Relaxed structures from a DFT study of a free-standing (01-12) film of 8 cation layers cut from α (corundum, R-3c) Al2O3; indexed on a 4.8 × 4.8 × 13.0 Å cell, with 1 HF taken up on each face per 24 Å² cell

They can include metastable forms, forms that only their symmetry keeps from distorting, and reference structures, such as a clean host or a free molecule. Many lattices were held, and may come from another functional. Learned potentials proposed many of the starting structures, and made any amorphous part.

A film (16 Al, 2 F, 2 H and 24 O atoms), relaxed in r2SCAN+rVV10:
44
Lattice="4.7496 0 0 0 5.1177 0 0 0 29.1" pbc="T T F"
F 0.899 2.176 6.987
H 2.525 2.499 7.547
O 3.13 2.903 8.215
O 3.963 0.339 8.33
Al 0.036 1.994 8.458
Al 2.465 4.638 8.765
O 1.474 0.961 9.299
O 0.961 3.536 9.262
Al 0.01 4.986 10.001
Al 2.382 2.379 10.073
O 4.032 1.657 10.418
O 3.126 4.16 10.43
O 0.734 5.04 11.729
O 1.644 2.481 11.75
Al 4.744 1.715 12.099
Al 2.371 4.267 12.12
O 3.293 0.594 12.816
O 3.826 3.154 12.827
Al 2.374 2.037 13.526
Al 4.746 4.601 13.516
O 0.725 1.268 13.872
O 1.641 3.828 13.877
O 3.1 2.127 15.228
O 4.016 4.685 15.222
Al 4.748 1.358 15.574
Al 2.371 3.913 15.583
O 1.451 0.242 16.273
O 0.918 2.802 16.283
Al 2.369 1.681 17.001
Al 4.745 4.246 16.979
O 4.017 0.915 17.349
O 3.108 3.473 17.371
O 1.656 1.739 18.682
O 0.75 4.354 18.669
Al 0.006 1.017 19.026
Al 2.383 3.529 19.099
O 3.847 2.435 19.801
O 3.334 4.978 19.837
Al 0.088 3.877 20.335
Al 2.409 1.403 20.642
O 1.586 3.058 20.77
O 0.754 0.494 20.884
H 0.148 0.897 21.553
F 3.272 1.218 22.113
